Relaxed point defects in SbNa3Sr2O6 (Fddd)

Each is one defect in a periodic cell, named by the atoms that it adds and removes. Nearby atoms may have rearranged, and its site needn't be the most stable one. Unless it was free, the lattice is the bulk crystal's, which may come from another functional.

One interstitial H atom (HNa18O36Sb6Sr12, charge +1), loosely relaxed in r2SCAN:
73
Lattice="0 10.178 0 9.7865 5.089 0 0 5.089 -9.9668" pbc="T T T"
Sr 5.72 8.899 -9.203
Sr 2.467 13.986 -9.193
Sr 8.964 14.035 -9.216
Na 2.455 8.937 -9.146
Na 5.714 14.02 -9.131
Na 8.965 19.034 -9.142
O 9.099 11.506 -8.965
O 2.264 6.33 -8.873
O 5.541 11.392 -8.917
O 2.615 11.484 -8.904
O 8.811 16.513 -8.911
O 5.876 16.581 -8.906
Sb 0.721 6.36 -7.571
Na 4.1 6.338 -7.469
O 0.846 8.334 -7.462
O 7.352 8.384 -7.476
O 4.08 9.408 -7.476
Na 0.812 11.41 -7.471
Sb 4.093 11.423 -7.488
Na 7.318 11.443 -7.484
O 4.084 13.443 -7.47
O 7.357 14.533 -7.477
Sb 7.345 16.548 -7.472
O 0.849 4.38 -7.444
O 9.163 11.424 -6.06
O 5.884 6.325 -6.025
O 2.618 11.36 -6.033
O 5.54 11.478 -6.04
O 8.809 16.589 -6.029
O 2.282 6.344 -5.931
Na 5.728 8.916 -5.822
Na 2.523 13.634 -5.808
Sr 5.733 13.994 -5.765
Na 8.976 14.031 -5.82
Sr 2.479 8.924 -5.733
Sr 8.968 8.908 -5.747
H 1.979 5.53 -5.496
Sr 0.799 11.446 -4.189
Sr 7.336 11.464 -4.215
Sr 4.203 6.374 -4.123
Na 7.364 6.355 -4.136
Na 4.092 11.407 -4.139
O 1.034 3.834 -4.003
Na 0.744 6.542 -4.039
O 3.925 14.059 -3.955
O 0.654 8.941 -3.925
O 4.261 8.884 -3.924
O 7.179 8.982 -3.925
O 7.517 13.966 -3.93
Sb 2.46 3.856 -2.515
O 2.454 5.876 -2.516
O 5.736 6.943 -2.459
Na 2.462 8.881 -2.479
Sb 5.727 8.949 -2.475
Na 8.984 8.96 -2.508
O 5.708 10.966 -2.487
O 2.448 12.02 -2.515
O 8.952 11.993 -2.468
Na 5.719 13.886 -2.49
Sb 8.963 14.009 -2.476
O 8.975 16.018 -2.484
O 3.909 3.802 -1.069
O 0.989 3.88 -1.083
O 0.652 8.874 -1.045
O 7.188 8.909 -1.044
O 4.256 8.984 -1.044
O 7.509 14.049 -1.045
Na 0.819 1.279 -0.872
Na 4.087 6.348 -0.824
Sr 0.825 6.37 -0.768
Sr 7.326 6.371 -0.782
Sr 4.063 11.472 -0.777
Na 7.336 11.451 -0.828

One interstitial H atom (HNa18O36Sb6Sr12, charge -1), loosely relaxed in r2SCAN:
73
Lattice="0 10.178 0 9.7865 5.089 0 0 5.089 -9.9668" pbc="T T T"
O 9.29 16.405 -9.341
Na 2.415 8.94 -9.161
Sr 5.688 8.883 -9.157
Sr 2.413 14.005 -9.19
Sr 8.934 13.991 -9.192
Na 5.672 14.005 -9.124
Na 8.962 19.237 -9.129
O 5.613 16.598 -8.953
O 2.218 6.331 -8.927
O 5.504 11.435 -8.928
O 2.63 11.519 -8.946
O 9.124 11.503 -8.93
H 8.589 16.769 -8.755
O 0.805 4.364 -7.474
Na 3.969 6.34 -7.472
Sb 0.783 6.379 -7.476
O 0.793 8.398 -7.483
O 4.015 9.455 -7.487
Na 7.307 11.269 -7.471
Na 0.815 11.396 -7.491
Sb 4.051 11.466 -7.494
O 4.039 13.485 -7.475
O 7.277 14.43 -7.458
O 7.253 8.864 -7.413
Sb 7.156 16.541 -7.364
O 2.588 11.42 -6.053
O 5.755 6.294 -5.958
O 2.247 6.428 -6.035
O 9.139 11.443 -6.032
O 5.487 11.499 -6.03
O 8.844 16.604 -5.864
Sr 2.411 8.919 -5.764
Sr 8.925 8.881 -5.782
Na 5.651 9.068 -5.805
Sr 5.678 13.949 -5.752
Na 2.417 13.984 -5.826
Na 8.929 14.033 -5.827
Na 0.811 6.339 -4.199
Sr 4.069 6.394 -4.218
Sr 0.792 11.456 -4.216
Na 4.061 11.471 -4.164
Sr 7.345 11.456 -4.243
Na 7.325 6.365 -4.094
O 3.917 13.967 -3.959
O 0.987 3.763 -3.945
O 4.223 8.897 -3.932
O 0.637 8.956 -3.934
O 7.147 8.968 -3.915
O 7.486 13.96 -3.922
O 2.525 5.762 -2.607
Sb 2.455 3.772 -2.531
O 5.692 6.912 -2.484
Sb 5.69 8.929 -2.49
Na 8.969 8.94 -2.494
Na 2.437 9.184 -2.518
O 5.703 10.945 -2.498
O 2.434 11.931 -2.513
O 8.984 11.997 -2.539
Na 5.7 13.927 -2.483
Sb 8.959 14.013 -2.497
O 8.939 16.025 -2.472
O 3.892 3.76 -1.08
O 1.004 3.856 -1.097
O 0.651 8.932 -1.079
O 4.21 8.944 -1.072
O 7.147 8.873 -1.051
Sr 1.038 6.448 -0.999
O 7.51 14.02 -1.046
Na 7.359 11.448 -0.865
Na 0.79 1.308 -0.845
Na 4.103 6.345 -0.845
Sr 4.033 11.448 -0.775
Sr 7.304 6.362 -0.749

One interstitial H atom (HNa18O36Sb6Sr12, atomic moments summing to 0.8 μB), loosely relaxed in r2SCAN:
73
Lattice="0 10.178 0 9.7865 5.089 0 0 5.089 -9.9668" pbc="T T T"
Sr 5.712 8.883 -9.185
Sr 2.435 13.997 -9.183
Sr 8.961 14.034 -9.205
O 9.055 16.494 -9.199
Na 9.016 19.454 -9.183
Na 2.438 8.925 -9.147
Na 5.666 13.992 -9.131
H 8.62 17.333 -8.985
O 2.239 6.341 -8.92
O 5.518 11.403 -8.924
O 2.612 11.486 -8.93
O 9.123 11.561 -8.931
O 5.745 16.551 -8.933
O 7.392 8.368 -7.557
O 0.797 4.384 -7.492
Sb 0.796 6.4 -7.475
Na 4.003 6.389 -7.471
O 0.799 8.417 -7.478
O 4.062 9.413 -7.477
Na 0.807 11.377 -7.479
Sb 4.06 11.428 -7.488
Na 7.312 11.682 -7.482
O 4.048 13.444 -7.471
O 7.284 14.327 -7.44
Sb 7.174 16.446 -7.338
O 2.248 6.426 -6.037
O 2.595 11.398 -6.049
O 9.123 11.43 -6.049
O 5.515 11.463 -6.038
O 5.753 6.269 -5.941
O 8.803 16.558 -5.948
Sr 2.427 8.915 -5.751
Sr 8.94 8.892 -5.801
Na 5.691 8.995 -5.826
Na 2.415 13.993 -5.828
Na 8.946 13.987 -5.797
Sr 5.637 13.934 -5.707
Na 0.802 6.356 -4.185
Sr 4.039 6.383 -4.193
Sr 0.783 11.447 -4.216
Na 4.055 11.437 -4.156
Sr 7.342 11.449 -4.227
Na 7.314 6.343 -4.093
O 0.969 3.754 -3.95
O 0.631 8.947 -3.923
O 4.225 8.887 -3.938
O 7.148 8.955 -3.944
O 3.891 13.984 -3.94
O 7.482 13.953 -3.909
O 2.478 5.772 -2.56
Sb 2.435 3.777 -2.512
O 5.684 6.907 -2.49
Sb 5.686 8.919 -2.502
Na 8.959 8.91 -2.509
Na 2.434 9.118 -2.502
O 5.689 10.934 -2.506
O 2.423 11.937 -2.502
O 8.972 11.986 -2.512
Na 5.693 13.952 -2.475
Sb 8.955 14.002 -2.485
O 8.948 16.017 -2.472
O 3.889 3.751 -1.065
O 0.976 3.853 -1.073
O 0.646 8.903 -1.057
O 4.221 8.946 -1.066
O 7.153 8.883 -1.063
O 7.512 14.034 -1.027
Sr 0.964 6.413 -0.927
Na 7.317 11.391 -0.896
Na 0.804 1.339 -0.847
Na 4.083 6.346 -0.842
Sr 7.296 6.385 -0.777
Sr 4.047 11.446 -0.769

One interstitial H atom (HNa18O36Sb6Sr12, charge +1), loosely relaxed in HSE06:
73
Lattice="0 10.178 0 9.7865 5.089 0 0 5.089 -9.9668" pbc="T T T"
Na 2.459 8.935 -9.153
Sr 5.72 8.899 -9.193
Sr 2.467 13.985 -9.186
Sr 8.958 14.033 -9.211
Na 5.717 14.019 -9.136
Na 8.962 19.032 -9.148
O 9.099 11.516 -8.956
O 2.248 6.319 -8.866
O 5.532 11.382 -8.91
O 2.628 11.494 -8.897
O 8.805 16.499 -8.901
O 5.889 16.594 -8.897
Sb 0.713 6.362 -7.577
Na 4.102 6.338 -7.476
O 0.847 8.323 -7.461
O 7.351 8.37 -7.473
O 4.08 9.422 -7.474
Na 0.816 11.405 -7.473
Sb 4.095 11.423 -7.486
Na 7.312 11.441 -7.48
O 4.084 13.427 -7.473
O 7.359 14.546 -7.475
Sb 7.348 16.547 -7.471
O 0.846 4.395 -7.445
O 9.172 11.413 -6.071
O 5.894 6.316 -6.038
O 2.63 11.352 -6.04
O 5.529 11.489 -6.043
O 8.806 16.601 -6.04
O 2.281 6.355 -5.942
Na 5.727 8.914 -5.812
Sr 8.967 8.907 -5.752
Na 2.524 13.635 -5.805
Sr 5.728 13.998 -5.771
Na 8.975 14.03 -5.811
Sr 2.483 8.931 -5.737
H 1.987 5.544 -5.515
Sr 0.798 11.446 -4.179
Sr 7.333 11.462 -4.203
Sr 4.203 6.372 -4.12
Na 7.365 6.357 -4.148
Na 4.091 11.41 -4.14
O 1.038 3.823 -3.99
Na 0.74 6.537 -4.042
O 4.268 8.872 -3.912
O 0.645 8.955 -3.916
O 7.169 8.991 -3.914
O 7.528 13.951 -3.922
O 3.911 14.07 -3.946
Sb 2.459 3.854 -2.514
O 2.452 5.86 -2.517
O 5.741 6.955 -2.46
Na 2.46 8.884 -2.478
Sb 5.725 8.949 -2.473
Na 8.985 8.96 -2.505
O 5.709 10.952 -2.484
O 2.446 12.03 -2.512
O 8.951 12.007 -2.468
Na 5.718 13.887 -2.494
Sb 8.963 14.009 -2.476
O 8.974 16.004 -2.488
O 3.903 3.789 -1.081
O 0.999 3.892 -1.09
O 0.642 8.864 -1.053
O 7.178 8.896 -1.051
O 4.264 8.995 -1.051
O 7.517 14.058 -1.055
Na 0.813 1.282 -0.867
Na 4.088 6.349 -0.82
Sr 0.825 6.373 -0.776
Sr 7.332 6.37 -0.79
Sr 4.066 11.473 -0.786
Na 7.34 11.45 -0.82

One interstitial H atom (HNa18O36Sb6Sr12, charge -1), loosely relaxed in HSE06:
73
Lattice="0 10.178 0 9.7865 5.089 0 0 5.089 -9.9668" pbc="T T T"
O 9.281 16.39 -9.335
Na 2.417 8.944 -9.168
Sr 2.411 14.005 -9.181
Sr 8.938 13.981 -9.19
Sr 5.691 8.887 -9.138
Na 5.669 14.006 -9.122
Na 8.959 19.247 -9.139
O 2.205 6.324 -8.917
O 5.494 11.429 -8.921
O 2.646 11.531 -8.942
O 9.13 11.521 -8.923
O 5.625 16.604 -8.941
H 8.587 16.769 -8.765
O 0.801 4.382 -7.476
Na 3.969 6.339 -7.473
Sb 0.779 6.383 -7.477
O 0.792 8.391 -7.485
O 4.012 9.469 -7.485
Na 7.305 11.263 -7.47
Na 0.82 11.397 -7.492
Sb 4.052 11.466 -7.494
O 4.034 13.473 -7.469
O 7.278 14.449 -7.451
O 7.258 8.859 -7.42
Sb 7.142 16.525 -7.348
O 2.597 11.41 -6.061
O 5.756 6.272 -5.958
O 2.239 6.442 -6.047
O 9.147 11.439 -6.039
O 5.476 11.508 -6.036
O 8.837 16.61 -5.878
Sr 2.411 8.921 -5.771
Sr 8.915 8.884 -5.798
Na 5.661 9.064 -5.806
Sr 5.67 13.935 -5.752
Na 2.41 13.984 -5.819
Na 8.934 14.033 -5.818
Na 0.813 6.341 -4.209
Sr 4.072 6.392 -4.21
Sr 0.779 11.461 -4.215
Na 4.059 11.467 -4.169
Sr 7.346 11.454 -4.234
Na 7.333 6.366 -4.103
O 3.908 13.976 -3.952
O 0.994 3.756 -3.934
O 4.237 8.881 -3.927
O 0.631 8.971 -3.926
O 7.139 8.977 -3.902
O 7.498 13.947 -3.915
O 2.525 5.751 -2.607
Sb 2.455 3.77 -2.53
O 5.698 6.924 -2.489
Sb 5.69 8.927 -2.488
Na 8.969 8.943 -2.49
Na 2.443 9.183 -2.519
O 5.7 10.93 -2.497
O 2.436 11.941 -2.513
O 8.986 12.009 -2.543
Na 5.701 13.927 -2.485
Sb 8.963 14.01 -2.499
O 8.938 16.008 -2.471
O 3.886 3.753 -1.094
O 1.014 3.866 -1.108
O 0.645 8.92 -1.09
O 7.135 8.863 -1.051
O 4.223 8.958 -1.078
O 7.52 14.028 -1.059
Sr 1.026 6.449 -0.998
Na 7.356 11.447 -0.867
Na 0.789 1.308 -0.84
Na 4.109 6.347 -0.845
Sr 7.301 6.358 -0.757
Sr 4.044 11.455 -0.769

One interstitial H atom (HNa18O36Sb6Sr12, atomic moments summing to 0.8 μB), loosely relaxed in HSE06:
73
Lattice="0 10.178 0 9.7865 5.089 0 0 5.089 -9.9668" pbc="T T T"
Na 2.441 8.923 -9.158
Sr 5.71 8.889 -9.179
Sr 2.427 13.992 -9.172
Sr 8.967 14.016 -9.209
O 9.077 16.464 -9.21
Na 9.005 19.448 -9.183
Na 5.668 13.997 -9.133
H 8.636 17.287 -8.989
O 2.222 6.327 -8.912
O 5.514 11.393 -8.914
O 2.632 11.494 -8.926
O 9.127 11.564 -8.921
O 5.745 16.57 -8.915
O 0.789 4.396 -7.489
Sb 0.791 6.399 -7.474
Na 3.993 6.389 -7.469
O 0.799 8.404 -7.481
O 7.372 8.366 -7.538
O 4.061 9.429 -7.479
Na 0.816 11.37 -7.479
Sb 4.062 11.432 -7.488
Na 7.311 11.683 -7.478
O 4.047 13.434 -7.469
O 7.29 14.358 -7.443
Sb 7.161 16.465 -7.325
O 2.609 11.387 -6.056
O 9.129 11.421 -6.053
O 2.232 6.439 -6.042
O 5.505 11.476 -6.044
O 8.793 16.575 -5.962
O 5.757 6.264 -5.949
Sr 2.427 8.915 -5.756
Sr 8.939 8.899 -5.803
Na 5.682 9.001 -5.814
Na 2.411 13.99 -5.822
Na 8.948 13.994 -5.795
Sr 5.633 13.933 -5.716
Na 0.799 6.353 -4.185
Sr 4.046 6.381 -4.193
Sr 0.777 11.448 -4.213
Na 4.057 11.437 -4.161
Sr 7.341 11.449 -4.215
Na 7.318 6.346 -4.104
O 0.98 3.742 -3.94
O 4.232 8.873 -3.926
O 0.623 8.961 -3.916
O 7.135 8.964 -3.934
O 7.495 13.943 -3.904
O 3.889 13.991 -3.938
O 2.485 5.761 -2.564
Sb 2.441 3.775 -2.518
O 5.689 6.92 -2.494
Sb 5.683 8.919 -2.5
Na 8.96 8.917 -2.509
Na 2.433 9.12 -2.499
O 5.688 10.919 -2.502
O 2.426 11.949 -2.503
O 8.968 12.002 -2.511
Na 5.697 13.95 -2.481
Sb 8.957 14.003 -2.487
O 8.943 16.003 -2.475
O 3.886 3.74 -1.081
O 0.993 3.866 -1.091
O 0.632 8.896 -1.064
O 7.141 8.872 -1.069
O 4.229 8.955 -1.071
O 7.521 14.043 -1.036
Sr 0.962 6.417 -0.934
Na 7.315 11.393 -0.885
Na 0.799 1.337 -0.844
Na 4.093 6.342 -0.839
Sr 7.297 6.386 -0.785
Sr 4.049 11.445 -0.769
